Relaxed surfaces of ZnSn3Au4In2 (P3m1)

Miller indices refer to the conventional cell with roughly a = 4.7 Å, c = 11.3 Å. A slab's termination, or an adsorbate's site, needn't be the most stable one. Unless it was free, the lattice is the bulk crystal's, which may come from another functional.

A (0001) slab (4 Au, 2 In, 3 Sn and 1 Zn atoms), relaxed in r2SCAN with the first 5 atoms held:
10
Lattice="4.4664 0 0 -2.2332 3.868 0 0 0 25.4559" pbc="T T F"
Sn 0 2.579 5.964
Au 2.233 1.289 7.103
Zn 0 0 7.878
Au 0 2.579 8.996
In 2.233 1.289 10.042
Sn 0 2.579 11.929
Au 2.233 1.289 12.994
Sn 0 0 14.4
Au 0 2.579 15.81
In 2.233 1.289 16.865

A (0001) slab with O added as an adsorbate (12 Au, 6 In, 1 O, 9 Sn and 3 Zn atoms), relaxed in r2SCAN with the first 15 atoms held:
31
Lattice="0 7.736 0 -6.6996 3.868 0 0 0 25.4559" pbc="T T F"
Sn -4.466 2.579 5.964
Sn 0 2.579 5.964
Sn -2.233 6.447 5.964
Au -2.233 1.289 7.103
Au -4.466 5.157 7.103
Au 0 5.157 7.103
Zn 0 0 7.878
Zn -2.233 3.868 7.878
Zn -4.466 7.736 7.878
Au -4.466 2.579 8.996
Au 0 2.579 8.996
Au -2.233 6.447 8.996
In -2.233 1.289 10.042
In -4.466 5.157 10.042
In 0 5.157 10.042
Sn 0.001 2.576 11.927
Sn -2.231 6.446 11.927
Sn -4.467 10.314 11.928
Au -4.438 5.171 12.977
Au -6.699 8.992 12.977
Au -2.26 9.039 12.977
Sn 0.001 0 14.167
Sn -2.231 3.866 14.406
Sn -4.467 7.734 14.406
Au -2.63 6.212 16.046
Au -4.066 10.079 16.045
Au -6.698 6.896 16.051
In -4.967 4.859 16.996
In -1.728 8.727 16.997
In -6.697 9.595 16.992
O -6.697 11.591 17.782

A (0001) slab with O added as an adsorbate (12 Au, 6 In, 1 O, 9 Sn and 3 Zn atoms), relaxed in r2SCAN with the first 15 atoms held:
31
Lattice="0 7.736 0 -6.6996 3.868 0 0 0 25.4559" pbc="T T F"
Sn -4.466 2.579 5.964
Sn 0 2.579 5.964
Sn -2.233 6.447 5.964
Au -2.233 1.289 7.103
Au -4.466 5.157 7.103
Au 0 5.157 7.103
Zn 0 0 7.878
Zn -2.233 3.868 7.878
Zn -4.466 7.736 7.878
Au -4.466 2.579 8.996
Au 0 2.579 8.996
Au -2.233 6.447 8.996
In -2.233 1.289 10.042
In -4.466 5.157 10.042
In 0 5.157 10.042
Sn 0 2.579 11.826
Sn -4.466 2.579 11.976
Sn -2.233 6.447 11.976
Au -2.223 1.295 13.004
Au 0 5.146 13.004
Au -4.476 5.163 13.004
Au 0 2.579 14.632
Sn -2.479 4.01 14.673
Sn 0 7.452 14.673
Sn -4.221 7.878 14.673
Au -4.466 2.579 16.254
Au -2.233 6.447 16.254
In -1.805 1.537 16.997
In 0 4.663 16.997
In -4.895 5.405 16.997
O 0 2.579 17.645

A (0001) slab with O2H added as an adsorbate (12 Au, 1 H, 6 In, 2 O, 9 Sn and 3 Zn atoms), relaxed in r2SCAN with the first 15 atoms held:
33
Lattice="0 7.736 0 -6.6996 3.868 0 0 0 25.4559" pbc="T T F"
Sn -4.466 2.579 5.964
Sn 0 2.579 5.964
Sn -2.233 6.447 5.964
Au -2.233 1.289 7.103
Au -4.466 5.157 7.103
Au 0 5.157 7.103
Zn 0 0 7.878
Zn -2.233 3.868 7.878
Zn -4.466 7.736 7.878
Au -4.466 2.579 8.996
Au 0 2.579 8.996
Au -2.233 6.447 8.996
In -2.233 1.289 10.042
In -4.466 5.157 10.042
In 0 5.157 10.042
Sn -2.249 6.437 11.915
Sn -4.475 2.596 11.957
Sn -6.688 6.427 11.956
Au -4.427 5.179 13.049
Au -0.036 5.154 12.963
Au -2.252 8.994 12.966
Sn -2.198 3.706 14.418
Sn -6.647 3.894 14.357
Sn -4.592 7.847 14.419
Au -2.347 6.381 15.455
Au -0.039 2.779 16.083
Au -4.317 10.183 16.081
In -4.537 5.118 16.803
In -0.126 5.495 16.991
In -2.005 8.752 16.984
O -0.891 7.227 18.251
O -6.582 3.943 19.138
H -0.263 7.599 20

A (0001) slab with O2H added as an adsorbate (12 Au, 1 H, 6 In, 2 O, 9 Sn and 3 Zn atoms), relaxed in r2SCAN with the first 15 atoms held:
33
Lattice="0 7.736 0 -6.6996 3.868 0 0 0 25.4559" pbc="T T F"
Sn -4.466 2.579 5.964
Sn 0 2.579 5.964
Sn -2.233 6.447 5.964
Au -2.233 1.289 7.103
Au -4.466 5.157 7.103
Au 0 5.157 7.103
Zn 0 0 7.878
Zn -2.233 3.868 7.878
Zn -4.466 7.736 7.878
Au -4.466 2.579 8.996
Au 0 2.579 8.996
Au -2.233 6.447 8.996
In -2.233 1.289 10.042
In -4.466 5.157 10.042
In 0 5.157 10.042
Sn -0.015 2.574 11.924
Sn -2.231 6.461 11.953
Sn -4.503 10.322 11.958
Au -2.24 1.321 12.993
Au -0.017 5.12 13.014
Au -4.493 5.185 12.979
Sn -2.354 3.932 14.38
Sn -4.362 7.768 14.418
Sn -0.034 7.613 14.475
Au -6.682 6.454 15.496
Au -4.428 2.593 15.967
Au -2.351 6.405 16.049
In -2.051 1.314 16.917
In -0.009 5.094 16.864
In -4.644 5.17 17.02
O -0.257 0.589 18.588
O -5.773 5.297 18.823
H -0.495 0.366 19.497

A (0001) slab (12 Au, 6 In, 9 Sn and 3 Zn atoms), relaxed in r2SCAN with the first 15 atoms held:
30
Lattice="0 7.736 0 -6.6996 3.868 0 0 0 25.4559" pbc="T T F"
Sn -4.466 2.579 5.964
Sn 0 2.579 5.964
Sn -2.233 6.447 5.964
Au -2.233 1.289 7.103
Au -4.466 5.157 7.103
Au 0 5.157 7.103
Zn 0 0 7.878
Zn -2.233 3.868 7.878
Zn -4.466 7.736 7.878
Au -4.466 2.579 8.996
Au 0 2.579 8.996
Au -2.233 6.447 8.996
In -2.233 1.289 10.042
In -4.466 5.157 10.042
In 0 5.157 10.042
Sn -0.004 2.576 11.957
Sn -2.231 6.448 11.961
Sn -4.47 10.312 11.957
Au -2.236 1.291 13.005
Au -4.469 5.156 12.997
Au 0 5.154 13.005
Sn -6.699 3.869 14.407
Sn -2.237 3.875 14.399
Sn -4.462 7.73 14.399
Au -0.001 2.569 15.816
Au -2.223 6.452 15.85
Au -4.475 10.318 15.816
In -2.242 1.303 16.895
In -4.465 5.158 16.896
In -6.692 9.011 16.896
